Relaxed structures from a DFT study of AlH(CH3)2Cl adsorbed on Al-terminated Al3Ta(110)

They can include metastable forms and reference structures, such as a clean host or a free molecule. Learned potentials proposed many of the starting structures, and made any amorphous part.

A slab (Al67C2ClH7Ta18), relaxed in rev-vdW-DF2 with the first 48 atoms held:
95
Lattice="10.8783 0 0 -2.7196 12.8247 0 0 0 27.5" pbc="T T F"
Al 1.36 2.138 6
Al 4.079 2.138 6
Al 6.799 2.138 6
Al 9.518 2.138 6
Al -1.36 6.412 6
Al 1.36 6.412 6
Al 4.079 6.412 6
Al 6.799 6.412 6
Al -1.36 10.687 6
Al 1.36 10.687 6
Al 4.079 10.687 6
Al 6.799 10.687 6
Al 0 0 7.36
Ta 2.72 0 7.36
Al 5.439 0 7.36
Ta 8.159 0 7.36
Ta 0 4.275 7.36
Al 2.72 4.275 7.36
Ta 5.439 4.275 7.36
Al 8.159 4.275 7.36
Al 0 8.55 7.36
Ta 2.72 8.55 7.36
Al 5.439 8.55 7.36
Ta 8.159 8.55 7.36
Al 1.36 2.138 8.72
Al 4.079 2.138 8.72
Al 6.799 2.138 8.72
Al 9.518 2.138 8.72
Al -1.36 6.412 8.72
Al 1.36 6.412 8.72
Al 4.079 6.412 8.72
Al 6.799 6.412 8.72
Al -1.36 10.687 8.72
Al 1.36 10.687 8.72
Al 4.079 10.687 8.72
Al 6.799 10.687 8.72
Ta 0 0 10.079
Al 2.72 0 10.079
Ta 5.439 0 10.079
Al 8.159 0 10.079
Al 0 4.275 10.079
Ta 2.72 4.275 10.079
Al 5.439 4.275 10.079
Ta 8.159 4.275 10.079
Ta 0 8.55 10.079
Al 2.72 8.55 10.079
Ta 5.439 8.55 10.079
Al 8.159 8.55 10.079
Al 1.356 2.139 11.42
Al 4.079 2.131 11.391
Al 6.802 2.135 11.385
Al 9.521 2.147 11.429
Al 1.363 6.404 11.413
Al 4.08 6.417 11.414
Al 6.8 6.416 11.416
Al 9.516 6.407 11.408
Al -1.365 10.692 11.416
Al 1.361 10.686 11.409
Al 4.077 10.681 11.409
Al 6.798 10.688 11.412
Ta 2.729 0.009 12.775
Ta 8.151 0.006 12.769
Ta 5.448 4.273 12.777
Ta 2.72 8.559 12.78
Ta 8.147 8.562 12.78
Al 2.753 4.228 12.941
Ta 0.015 4.259 12.94
Al 0.005 0.013 13.022
Al 8.154 4.272 13.027
Al -0.014 8.603 13.002
Al 5.433 8.553 13.015
Al 2.72 12.796 12.975
Al 4.118 2.106 14.011
Al 6.763 2.112 13.987
Al 1.359 6.513 14.028
Al 9.479 6.502 14.039
Al 4.082 10.697 14.048
Al 1.439 2.069 14.126
Al 4.076 6.406 14.054
Al 6.774 6.425 14.053
Al -1.363 10.706 14.06
Al 1.356 10.701 14.056
Al 6.794 10.7 14.053
Al 9.45 2.035 14.152
H 0.796 4.667 14.572
Al -0.389 3.782 15.765
H 9.161 1.069 16.237
C 9.235 2.16 16.386
Cl 1.542 2.646 16.468
H 8.223 2.536 16.603
H 9.075 5.556 17.039
C -0.777 5.157 17.118
H -0.086 6.014 17.052
H 9.83 2.242 17.315
H -0.674 4.728 18.13

A slab (Al67C2ClH7Ta18), relaxed in rev-vdW-DF2 with the first 48 atoms held:
95
Lattice="10.8783 0 0 -2.7196 12.8247 0 0 0 27.5" pbc="T T F"
Al 1.36 2.138 6
Al 4.079 2.138 6
Al 6.799 2.138 6
Al 9.518 2.138 6
Al -1.36 6.412 6
Al 1.36 6.412 6
Al 4.079 6.412 6
Al 6.799 6.412 6
Al -1.36 10.687 6
Al 1.36 10.687 6
Al 4.079 10.687 6
Al 6.799 10.687 6
Al 0 0 7.36
Ta 2.72 0 7.36
Al 5.439 0 7.36
Ta 8.159 0 7.36
Ta 0 4.275 7.36
Al 2.72 4.275 7.36
Ta 5.439 4.275 7.36
Al 8.159 4.275 7.36
Al 0 8.55 7.36
Ta 2.72 8.55 7.36
Al 5.439 8.55 7.36
Ta 8.159 8.55 7.36
Al 1.36 2.138 8.72
Al 4.079 2.138 8.72
Al 6.799 2.138 8.72
Al 9.518 2.138 8.72
Al -1.36 6.412 8.72
Al 1.36 6.412 8.72
Al 4.079 6.412 8.72
Al 6.799 6.412 8.72
Al -1.36 10.687 8.72
Al 1.36 10.687 8.72
Al 4.079 10.687 8.72
Al 6.799 10.687 8.72
Ta 0 0 10.079
Al 2.72 0 10.079
Ta 5.439 0 10.079
Al 8.159 0 10.079
Al 0 4.275 10.079
Ta 2.72 4.275 10.079
Al 5.439 4.275 10.079
Ta 8.159 4.275 10.079
Ta 0 8.55 10.079
Al 2.72 8.55 10.079
Ta 5.439 8.55 10.079
Al 8.159 8.55 10.079
Al 1.362 2.142 11.414
Al 4.077 2.142 11.413
Al 6.799 2.133 11.412
Al 9.518 2.134 11.414
Al -1.359 6.41 11.394
Al 1.36 6.416 11.431
Al 4.078 6.415 11.429
Al 6.798 6.409 11.399
Al -1.358 10.69 11.413
Al 1.359 10.685 11.414
Al 4.08 10.683 11.415
Al 6.798 10.69 11.412
Ta 2.718 0.006 12.795
Ta -0.005 4.287 12.782
Ta 5.446 4.281 12.776
Ta 2.715 8.538 12.769
Ta 8.159 8.55 12.783
Ta 5.44 12.821 12.79
Al -0.001 0.002 13.002
Al 8.158 4.259 12.982
Al 0.003 8.534 13.005
Al 5.432 8.529 13.01
Al 2.719 12.822 13.008
Al 2.721 4.335 13.052
Al 1.358 2.15 14.047
Al 4.081 2.153 14.047
Al 6.809 6.394 14.019
Al 9.5 6.396 14.012
Al 6.794 2.147 14.05
Al 9.52 2.146 14.052
Al -1.357 10.686 14.051
Al 1.367 10.671 14.052
Al 4.071 10.669 14.052
Al 6.794 10.684 14.05
Al 1.342 6.444 14.174
Al 4.094 6.436 14.174
H 4.166 6.519 15.9
H 2.906 3.593 16.469
Cl 1.214 6.577 16.585
Al 3.331 5.99 17.294
H 4.439 3.659 17.369
C 3.4 4.03 17.354
H 2.892 3.629 18.245
H 3.743 8.276 18.406
C 3.851 7.226 18.721
H 4.901 7.075 19.016
H 3.234 7.086 19.623

A slab (Al67C2ClH7Ta18), relaxed in rev-vdW-DF2 with the first 48 atoms held:
95
Lattice="10.8783 0 0 -2.7196 12.8247 0 0 0 27.5" pbc="T T F"
Al 1.36 2.138 6
Al 4.079 2.138 6
Al 6.799 2.138 6
Al 9.518 2.138 6
Al -1.36 6.412 6
Al 1.36 6.412 6
Al 4.079 6.412 6
Al 6.799 6.412 6
Al -1.36 10.687 6
Al 1.36 10.687 6
Al 4.079 10.687 6
Al 6.799 10.687 6
Al 0 0 7.36
Ta 2.72 0 7.36
Al 5.439 0 7.36
Ta 8.159 0 7.36
Ta 0 4.275 7.36
Al 2.72 4.275 7.36
Ta 5.439 4.275 7.36
Al 8.159 4.275 7.36
Al 0 8.55 7.36
Ta 2.72 8.55 7.36
Al 5.439 8.55 7.36
Ta 8.159 8.55 7.36
Al 1.36 2.138 8.72
Al 4.079 2.138 8.72
Al 6.799 2.138 8.72
Al 9.518 2.138 8.72
Al -1.36 6.412 8.72
Al 1.36 6.412 8.72
Al 4.079 6.412 8.72
Al 6.799 6.412 8.72
Al -1.36 10.687 8.72
Al 1.36 10.687 8.72
Al 4.079 10.687 8.72
Al 6.799 10.687 8.72
Ta 0 0 10.079
Al 2.72 0 10.079
Ta 5.439 0 10.079
Al 8.159 0 10.079
Al 0 4.275 10.079
Ta 2.72 4.275 10.079
Al 5.439 4.275 10.079
Ta 8.159 4.275 10.079
Ta 0 8.55 10.079
Al 2.72 8.55 10.079
Ta 5.439 8.55 10.079
Al 8.159 8.55 10.079
Al 1.361 2.135 11.429
Al 4.079 2.134 11.432
Al 6.798 2.14 11.394
Al 9.519 2.141 11.399
Al -1.36 6.417 11.412
Al 1.362 6.408 11.413
Al 4.077 6.408 11.414
Al 6.8 6.416 11.414
Al -1.361 10.691 11.415
Al 1.361 10.689 11.414
Al 4.078 10.684 11.414
Al 6.8 10.685 11.412
Ta 2.724 0.012 12.77
Ta 8.158 -0.001 12.783
Ta -0.007 4.269 12.776
Ta 5.444 4.263 12.782
Ta 2.721 8.544 12.795
Ta 8.158 8.553 12.79
Al 0.006 0.021 13.01
Al 5.435 0.015 13.005
Al 8.159 4.29 12.982
Al 5.44 8.547 13.002
Al 0 8.553 13.008
Al 2.717 4.215 13.051
Al 6.816 2.154 14.013
Al 9.507 2.156 14.019
Al 1.357 6.397 14.047
Al 4.08 6.4 14.047
Al -1.355 6.403 14.05
Al 6.798 6.404 14.052
Al -1.351 10.705 14.052
Al 1.352 10.704 14.052
Al 4.076 10.688 14.051
Al 6.803 10.691 14.05
Al 1.345 2.114 14.174
Al 4.096 2.107 14.174
H 1.269 2.031 15.9
H 2.535 4.965 16.464
Cl 4.221 1.98 16.586
Al 2.103 2.568 17.292
C 2.033 4.529 17.346
H 0.995 4.9 17.352
H 2.535 4.932 18.24
H 1.7 0.29 18.423
C 1.585 1.341 18.727
H 0.532 1.49 19.018
H 2.197 1.495 19.63

A slab (Al67C2ClH7Ta18), relaxed in rev-vdW-DF2 with the first 48 atoms held:
95
Lattice="10.8783 0 0 -2.7196 12.8247 0 0 0 27.5" pbc="T T F"
Al 1.36 2.138 6
Al 4.079 2.138 6
Al 6.799 2.138 6
Al 9.518 2.138 6
Al -1.36 6.412 6
Al 1.36 6.412 6
Al 4.079 6.412 6
Al 6.799 6.412 6
Al -1.36 10.687 6
Al 1.36 10.687 6
Al 4.079 10.687 6
Al 6.799 10.687 6
Al 0 0 7.36
Ta 2.72 0 7.36
Al 5.439 0 7.36
Ta 8.159 0 7.36
Ta 0 4.275 7.36
Al 2.72 4.275 7.36
Ta 5.439 4.275 7.36
Al 8.159 4.275 7.36
Al 0 8.55 7.36
Ta 2.72 8.55 7.36
Al 5.439 8.55 7.36
Ta 8.159 8.55 7.36
Al 1.36 2.138 8.72
Al 4.079 2.138 8.72
Al 6.799 2.138 8.72
Al 9.518 2.138 8.72
Al -1.36 6.412 8.72
Al 1.36 6.412 8.72
Al 4.079 6.412 8.72
Al 6.799 6.412 8.72
Al -1.36 10.687 8.72
Al 1.36 10.687 8.72
Al 4.079 10.687 8.72
Al 6.799 10.687 8.72
Ta 0 0 10.079
Al 2.72 0 10.079
Ta 5.439 0 10.079
Al 8.159 0 10.079
Al 0 4.275 10.079
Ta 2.72 4.275 10.079
Al 5.439 4.275 10.079
Ta 8.159 4.275 10.079
Ta 0 8.55 10.079
Al 2.72 8.55 10.079
Ta 5.439 8.55 10.079
Al 8.159 8.55 10.079
Al 1.359 2.14 11.428
Al 4.079 2.134 11.398
Al 6.8 2.135 11.394
Al 9.519 2.141 11.431
Al 1.361 6.409 11.414
Al 4.078 6.415 11.413
Al 6.8 6.415 11.414
Al 9.517 6.41 11.414
Al -1.362 10.692 11.415
Al 1.36 10.683 11.411
Al 4.079 10.684 11.413
Al 6.801 10.692 11.415
Ta 2.727 0.006 12.775
Ta 8.153 0.012 12.78
Ta -0.004 4.26 12.772
Ta 5.44 4.276 12.783
Ta 2.72 8.547 12.79
Ta 8.157 8.555 12.795
Al 0.001 0.058 13.043
Al 2.713 4.253 13.014
Al 8.162 4.258 13.008
Al -0.001 8.549 13.009
Al 5.439 8.553 13.004
Al 2.719 12.809 12.982
Al 4.093 2.119 14.018
Al 6.782 2.122 14.013
Al -1.352 6.396 14.05
Al 1.352 6.396 14.049
Al 1.355 10.696 14.05
Al 4.074 6.41 14.051
Al 6.802 6.411 14.051
Al -1.358 10.703 14.051
Al 4.082 10.696 14.051
Al 6.799 10.703 14.052
Al 1.377 2.158 14.171
Al 9.502 2.161 14.173
H 1.463 2.129 15.892
Cl 9.389 2.126 16.583
H 0.429 5.058 16.765
Al 0.656 2.559 17.333
C 0.859 4.489 17.605
H 1.922 4.771 17.689
H 0.926 0.145 18.192
H 0.358 4.828 18.526
C 1.103 1.146 18.614
H 2.163 1.198 18.911
H 0.501 1.229 19.533

A slab (Al67C2ClH7Ta18), relaxed in rev-vdW-DF2 with the first 48 atoms held:
95
Lattice="10.8783 0 0 -2.7196 12.8247 0 0 0 27.5" pbc="T T F"
Al 1.36 2.138 6
Al 4.079 2.138 6
Al 6.799 2.138 6
Al 9.518 2.138 6
Al -1.36 6.412 6
Al 1.36 6.412 6
Al 4.079 6.412 6
Al 6.799 6.412 6
Al -1.36 10.687 6
Al 1.36 10.687 6
Al 4.079 10.687 6
Al 6.799 10.687 6
Al 0 0 7.36
Ta 2.72 0 7.36
Al 5.439 0 7.36
Ta 8.159 0 7.36
Ta 0 4.275 7.36
Al 2.72 4.275 7.36
Ta 5.439 4.275 7.36
Al 8.159 4.275 7.36
Al 0 8.55 7.36
Ta 2.72 8.55 7.36
Al 5.439 8.55 7.36
Ta 8.159 8.55 7.36
Al 1.36 2.138 8.72
Al 4.079 2.138 8.72
Al 6.799 2.138 8.72
Al 9.518 2.138 8.72
Al -1.36 6.412 8.72
Al 1.36 6.412 8.72
Al 4.079 6.412 8.72
Al 6.799 6.412 8.72
Al -1.36 10.687 8.72
Al 1.36 10.687 8.72
Al 4.079 10.687 8.72
Al 6.799 10.687 8.72
Ta 0 0 10.079
Al 2.72 0 10.079
Ta 5.439 0 10.079
Al 8.159 0 10.079
Al 0 4.275 10.079
Ta 2.72 4.275 10.079
Al 5.439 4.275 10.079
Ta 8.159 4.275 10.079
Ta 0 8.55 10.079
Al 2.72 8.55 10.079
Ta 5.439 8.55 10.079
Al 8.159 8.55 10.079
Al 1.364 2.142 11.408
Al 4.084 2.14 11.397
Al 6.798 2.134 11.432
Al 9.512 2.135 11.397
Al 1.357 6.414 11.409
Al 4.077 6.412 11.415
Al 6.797 6.404 11.415
Al 9.517 6.412 11.409
Al -1.358 10.683 11.412
Al 1.364 10.683 11.404
Al 4.079 10.688 11.432
Al 6.798 10.695 11.385
Ta 2.732 0.002 12.776
Ta 0 4.284 12.781
Ta 5.433 4.259 12.784
Ta 2.703 8.549 12.787
Ta 8.159 8.531 12.774
Ta 8.177 0.002 12.882
Al 0.037 0.023 12.962
Al 2.714 4.291 12.992
Al 8.152 4.28 13.021
Al -0.012 8.54 12.999
Al 5.421 8.543 13.036
Al 2.725 12.814 13.017
Al 1.372 2.148 14.049
Al 4.042 2.154 14.007
Al 9.568 2.193 14.009
Al 1.362 6.421 14.049
Al 6.863 10.604 13.97
Al 1.318 10.665 14.024
Al 4.081 6.406 14.056
Al 6.789 6.404 14.057
Al 9.517 6.407 14.052
Al -1.349 10.691 14.052
Al 6.757 2.199 14.156
Al 4.003 10.618 14.152
H 5.876 12.158 14.55
Al 7.934 0.493 15.816
H 6.472 2.987 16.354
C 6.554 1.896 16.505
Cl 4.098 11.353 16.469
H 5.538 1.491 16.62
H 7.649 12.81 16.595
C 9.526 0.583 16.982
H 9.895 1.612 17.131
H 7.055 1.822 17.492
H 9.272 0.185 17.98
